Relaxed structures: amorphous Si91Al9 oxynitride with 77% N

A learned potential made each cell by melting and quenching, and DFT then relaxed it at 0 K.

A cell of the glass, with its volume free (Al4N46O13Si38), relaxed in r2SCAN+rVV10:
101
Lattice="10.4334 0 0 0 10.4334 0 0 0 10.4334" pbc="T T T"
N 7.981 9.221 0.029
N 2.737 9.617 0.038
N 2.626 6.626 0.126
Si 7.662 3.142 0.524
N 3.388 2.119 0.64
N 8.927 2.045 0.761
Al 6.374 9.734 0.834
Si 1.966 2.941 0.871
N 0.002 10.257 0.921
Al 5.053 1.834 1.266
N 7.484 6.158 1.271
Si 1.574 9.646 1.318
O 2.451 4.518 1.431
Si 9.133 6.751 1.423
Si 1.61 6.331 1.515
Si 8.846 9.62 1.504
N 6.439 3.015 1.695
N 5.565 8.352 1.8
N 0.025 5.66 1.923
N 1.517 8.058 1.894
N 0.863 2.603 2.148
Si 6.126 6.784 2.112
N 7.514 0.019 2.205
N 5.026 5.465 2.158
Si 9.59 2.272 2.341
N 9.23 8.202 2.409
N 2.116 0.15 2.728
N 5.041 0.695 2.696
Si 3.541 4.911 2.678
Si 5.773 4.094 2.848
O 9.87 0.891 3.224
Si 1.048 1.323 3.249
N 2.548 6.175 3.308
N 4.19 3.507 3.446
N 9.037 3.471 3.417
Si 2.258 7.985 3.397
Si 6.584 0.462 3.55
Si 9.95 4.936 3.464
Si 3.658 0.139 3.561
Si 5.365 8.504 3.555
N 3.672 8.818 3.745
N 6.273 7.095 3.848
N 8.938 6.185 3.981
Si 9.631 7.779 4.027
N 6.75 4.537 4.169
N 0.903 7.662 4.509
N 7.244 1.616 4.641
Si 7.75 3.252 4.594
Si 7.353 6.084 4.633
N 5.982 9.695 4.672
N 1.034 1.987 4.797
N 0.679 4.767 4.808
Si 1.669 6.166 4.925
N 3.548 1.08 4.996
Si 4.011 2.72 4.999
O 8.802 8.592 5.194
Si 1.333 3.418 5.614
O 5.317 2.965 5.884
N 2.946 3.704 5.931
Si 0.333 1.072 6.009
O 9.225 0.862 6.095
O 7.791 6.407 6.201
Si 7.825 1.595 6.322
N 2.701 6.313 6.273
Si 5.389 9.451 6.28
N 7.805 3.335 6.385
N 3.769 8.978 6.446
N 1.152 10.167 6.49
Al 3.024 0.205 6.583
Si 8.128 8.004 6.578
Si 6.177 3.772 7.012
Si 3.524 4.919 7.046
N 6.433 8.328 6.997
O 0.713 2.559 7.062
N 5.365 5.34 7.114
O 5.102 0.411 7.236
Si 2.956 7.748 7.195
O 7.425 0.896 7.748
Si 5.818 6.934 7.885
N 9.227 8.459 7.859
Si 0.357 9.387 7.859
O 2.789 1.177 8.23
O 5.789 2.801 8.312
N 1.693 8.296 8.28
Si 5.964 1.184 8.443
Si 1.258 1.798 8.476
N 3.018 4.572 8.582
N 4.085 7.291 8.565
N 0.103 0.501 8.731
N 7.118 6.886 9.019
Si 8.452 7.995 9.393
Si 3.723 5.705 9.545
N 7.737 4.184 9.742
Si 2.727 8.113 9.667
Al 3.544 0.734 9.898
N 5.488 0.653 10.036
N 0.945 2.476 9.98
O 5.251 5.437 10.074
Si 6.91 5.577 10.117
Si 10.197 1.163 10.307
O 9.547 7.113 10.292

A cell of the glass, with its volume free (Al4N44O14Si37), relaxed in r2SCAN+rVV10:
99
Lattice="10.3997 0 0 0 10.3997 0 0 0 10.3997" pbc="T T T"
Si 1.982 3.504 0.041
Si 1.501 6.494 0.021
N 0.187 0.344 0.191
N 7.763 5.562 0.25
O 5.098 5.901 0.273
N 6.453 0.488 0.427
Si 1.945 0.729 0.491
N 2.407 5.105 0.582
Si 5.933 9.218 0.636
N 0.325 3.49 0.71
N 0.022 6.164 0.711
N 1.847 8.061 0.703
N 2.843 2.185 0.814
N 4.315 9.129 1.003
Al 9.439 2.149 1.199
Si 0.562 9.261 1.19
Al 4.007 5.41 1.472
N 7.625 2.93 1.562
Si 7.706 4.669 1.721
Si 6.824 1.452 1.799
Si 0.339 4.872 1.815
N 6.76 8.279 1.823
O 9.615 8.737 1.848
N 1.741 10.226 2.044
O 4.232 3.937 2.33
Si 3.709 2.454 2.379
Al 3.336 8.513 2.537
N 9.173 4.973 2.586
O 6.629 5.517 2.621
N 4.283 6.837 2.581
Si 8.148 8.951 2.59
N 7.887 0.306 2.692
N 5.419 1.7 2.934
Si 6.028 7.023 2.851
N 9.756 2.174 3.194
N 0.963 4.38 3.487
N 2.575 2.062 3.624
N 3.775 9.969 3.612
Si 2.275 0.353 3.654
Si 9.706 3.806 3.774
Si 8.645 1.146 4.014
N 8.267 7.965 3.984
Si 5.034 0.335 4.27
Si 3.994 6.747 4.306
N 2.59 7.673 4.288
Si 5.966 2.604 4.45
Al 9.363 6.396 4.375
N 5.662 7.29 4.538
Si 1.685 3.207 4.6
N 7.596 2.229 4.806
O 3.967 5.23 4.845
O 6.203 4.143 4.938
O 6.235 9.842 4.874
N 1.408 10.146 4.979
N 9.028 4.672 5.122
N 9.201 0.023 5.207
N 4.878 1.641 5.355
N 10.39 7.694 5.375
Si 1.551 8.434 5.385
Si 8.986 8.705 5.382
Si 7.707 3.783 5.611
Si 6.297 8.386 5.664
N 0.599 2.293 5.781
Si 0.239 0.632 5.898
N 2.35 3.808 6.077
Si 3.727 4.696 6.356
N 7.773 8.361 6.601
O 5.166 8.372 6.861
Si 4.472 1.826 6.997
Si 1.727 2.624 7.146
O 3.413 6.097 7.122
N 2.159 8.667 7.054
N 4.682 3.562 7.232
O 7.476 3.664 7.212
N 2.888 1.282 7.28
N 0.426 0.382 7.657
Si 2.613 7.256 7.902
Si 2.083 10.245 7.864
Si 6.157 3.207 8.042
N 5.822 1.483 8.113
Si 8.064 8.617 8.333
O 6.169 6.413 8.429
Si 5.309 7.815 8.373
N 8.278 10.305 8.616
N 1.376 3.175 8.8
O 1.448 6.582 8.8
O 9.602 4.946 8.868
Si 9.723 0.69 9.004
N 3.767 7.767 9.042
Si 6.694 0.376 9.104
N 9.044 7.66 9.178
N 6.279 8.968 9.225
Si 10.127 3.519 9.354
N 9.139 2.198 9.504
O 6.164 3.885 9.475
N 2.56 10.221 9.534
Si 6.315 5.472 9.78
Si 9.164 6.197 9.899
Si 3.208 8.812 10.229

A cell of the glass, with its volume free (Al4N46O13Si38), relaxed in r2SCAN+rVV10:
101
Lattice="10.3151 0 0 0 10.3151 0 0 0 10.3151" pbc="T T T"
N 5.209 5.542 0.164
N 8.73 1.7 0.618
N 3.228 1.849 0.576
Si 6.571 4.552 0.555
Si 6.958 1.591 0.712
Si 2.731 3.461 0.844
O 0.908 5.878 0.807
Si 0.298 7.397 0.89
N 8.899 7.183 0.996
Si 8.089 8.704 1.049
N 3.862 9.426 0.971
N 6.083 3.017 1.06
O 6.446 8.306 1.195
Si 3.18 0.541 1.747
N 1.297 3.369 1.803
Si 4.778 5.679 1.83
Si 4.941 8.47 1.907
N 9.304 9.702 1.932
Si 0.728 4.947 2.1
N 6.761 5.348 2.145
Si 8.818 1.014 2.203
N 3.866 4.164 2.181
N 3.903 7.045 2.193
N 7.107 0.878 2.32
N 1.104 8.028 2.29
Si 5.021 2.804 2.423
Si 8.329 6.338 2.352
N 1.582 0.511 2.508
N 4.476 1.199 2.729
N 9.577 5.286 2.875
Si 0.416 9.477 2.93
Si 1.122 2.122 3.049
Si 2.383 7.261 3.157
Si 5.859 0.362 3.392
N 9.705 2.03 3.361
N 5.455 9.003 3.425
N 1.675 5.626 3.512
N 7.978 7.479 3.49
Si 6.57 4.794 3.847
N 5.646 3.346 3.918
Al 2.942 4.28 3.976
Si 6.48 7.802 4.211
N 2.12 2.669 4.32
N 5.686 6.237 4.287
Si 0.035 5.505 4.446
O 2.67 8.159 4.428
N 10.126 9.49 4.529
Si 9.133 2.992 4.758
N 7.931 4.331 4.776
N 6.2 0.862 4.964
Al 8.885 8.19 4.977
O 0.077 4.015 5.117
O 3.751 4.918 5.338
Si 5.591 2.39 5.401
N 9.873 6.672 5.529
N 7.087 8.558 5.594
Al 10.303 0.536 5.654
Si 4.848 5.997 5.826
N 8.967 1.767 5.939
Si 2.397 2.272 5.976
Al 3.197 8.549 6.065
Si 6.102 9.854 6.11
N 4.105 2.423 6.184
O 4.51 9.684 6.26
N 1.636 0.826 6.403
Si 7.399 4.537 6.439
O 4.137 7.191 6.527
N 6.636 3.007 6.639
O 6.254 5.63 6.608
Si 7.695 1.739 7.122
Si 9.775 6.375 7.203
N 2.178 3.381 7.359
N 1.815 8.647 7.38
N 6.937 0.221 7.464
Si 3.885 3.445 7.544
N 8.697 5.003 7.48
O 9.299 7.922 7.707
O 4.305 4.998 7.919
Si 1.757 10.287 7.894
N 0.91 5.928 8.086
N 8.245 2.354 8.581
Si 1.383 4.277 8.58
Si 1.659 7.442 8.583
N 0.089 0.304 8.674
O 4.562 2.645 8.773
Si 8.802 3.958 8.825
N 3.241 0.054 8.872
Si 9.621 9.026 8.931
O 5.43 8.714 8.989
Si 6.622 9.85 9.007
N 0.067 3.391 9.256
N 3.214 7.259 9.349
Si 9.632 1.744 9.419
Si 3.898 5.659 9.366
Si 4.259 1.308 9.588
Si 3.893 8.878 9.558
N 8.103 9.314 9.73
N 2.658 4.496 9.817
N 0.581 8.19 9.754
N 5.893 0.748 9.992
O 7.913 4.641 10.026

A cell of the glass, with its volume free (Al3N45O13Si38), relaxed in r2SCAN+rVV10:
99
Lattice="10.3415 0 0 0 10.3415 0 0 0 10.3415" pbc="T T T"
N 0.928 9.087 0.035
Si 4.362 1.543 0.306
N 3.867 10.195 0.443
Si 10.084 10.267 0.435
Si 6.213 5.81 0.46
N 0.299 1.587 0.591
Si 7.135 2.899 0.662
Si 0.475 4.84 0.735
N 4.611 6.412 0.703
N 10.13 6.398 0.741
N 2.984 2.471 0.882
Si 2.407 9.431 0.937
N 9.367 4.014 1.077
O 7.289 7.035 1.15
N 5.565 2.391 1.221
Si 6.74 8.674 1.188
O 2.781 7.901 1.331
N 6.807 4.523 1.525
N 8.087 1.77 1.593
Si 9.638 2.471 1.694
Al 8.63 5.64 1.726
N 9.488 9.912 2.046
N 1.427 4.444 2.133
Si 4.071 7.323 2.086
Si 7.869 0.166 2.238
Si 2.718 3.305 2.386
N 5.507 8.327 2.44
N 1.871 10.115 2.401
Si 5.65 3.617 2.544
N 4.084 4.211 2.905
Si 0.364 9.63 3.217
N 10.3 2.768 3.267
Si 0.334 4.506 3.53
N 9.372 5.559 3.46
Si 2.861 0.464 3.63
N 4.547 0.511 3.599
N 3.435 6.898 3.636
N 6.963 0.222 3.676
N 2.276 2.145 3.687
O 8.194 7.775 3.714
Si 5.588 9.486 3.776
N 0.604 8.013 3.857
N 6.274 3.036 4.044
O 5.841 5.705 3.993
Al 6.583 7.242 3.957
Si 4.223 5.422 4.154
Si 5.842 1.409 4.31
Si 9.547 7.059 4.276
N 0.205 0.335 4.573
O 1.426 5.139 4.575
Si 2.234 7.867 4.579
Si 0.727 2.039 4.725
N 2.651 9.537 4.864
N 5.832 8.453 5.069
O 10.333 3.389 5.508
N 3.772 4.979 5.745
Si 6.47 3.158 5.82
Si 1.39 10.234 5.792
O 9.458 6.916 5.911
N 5.61 1.669 6
Si 2.146 5.513 5.965
N 1.649 1.572 6.156
O 8.018 2.862 6.179
N 2.138 7.204 6.167
Si 5.971 8.238 6.743
Si 9.389 3.478 6.825
O 5.283 6.814 7.009
N 6.074 4.224 7.078
O 1.424 4.748 7.209
Si 4.755 5.301 7.155
Si 8.858 6.784 7.429
N 1.154 9.761 7.411
Si 5.719 0.846 7.488
N 7.581 8.051 7.542
N 5.233 9.555 7.513
N 8.77 4.967 7.589
Si 1.025 1.193 7.68
N 7.373 0.57 7.812
Al 2.152 8.213 7.765
N 9.872 2.127 7.899
Si 7.28 4.421 8.372
N 3.739 5.315 8.553
O 9.816 7.451 8.592
Si 7.649 9.423 8.625
Si 8.483 1.496 8.706
Si 2.036 5.052 8.673
O 2.025 1.562 8.903
N 4.887 1.146 9.008
N 3.626 8.313 8.956
Si 4.605 9.698 9.193
N 7.588 2.903 9.335
N 6.664 5.621 9.28
N 1.828 6.675 9.258
Si 3.622 6.762 9.592
N 8.853 10.302 9.588
N 1.279 4.054 9.785
Si 0.43 7.437 9.942
O 6.348 9.04 9.9
Si 1.616 2.418 10.199
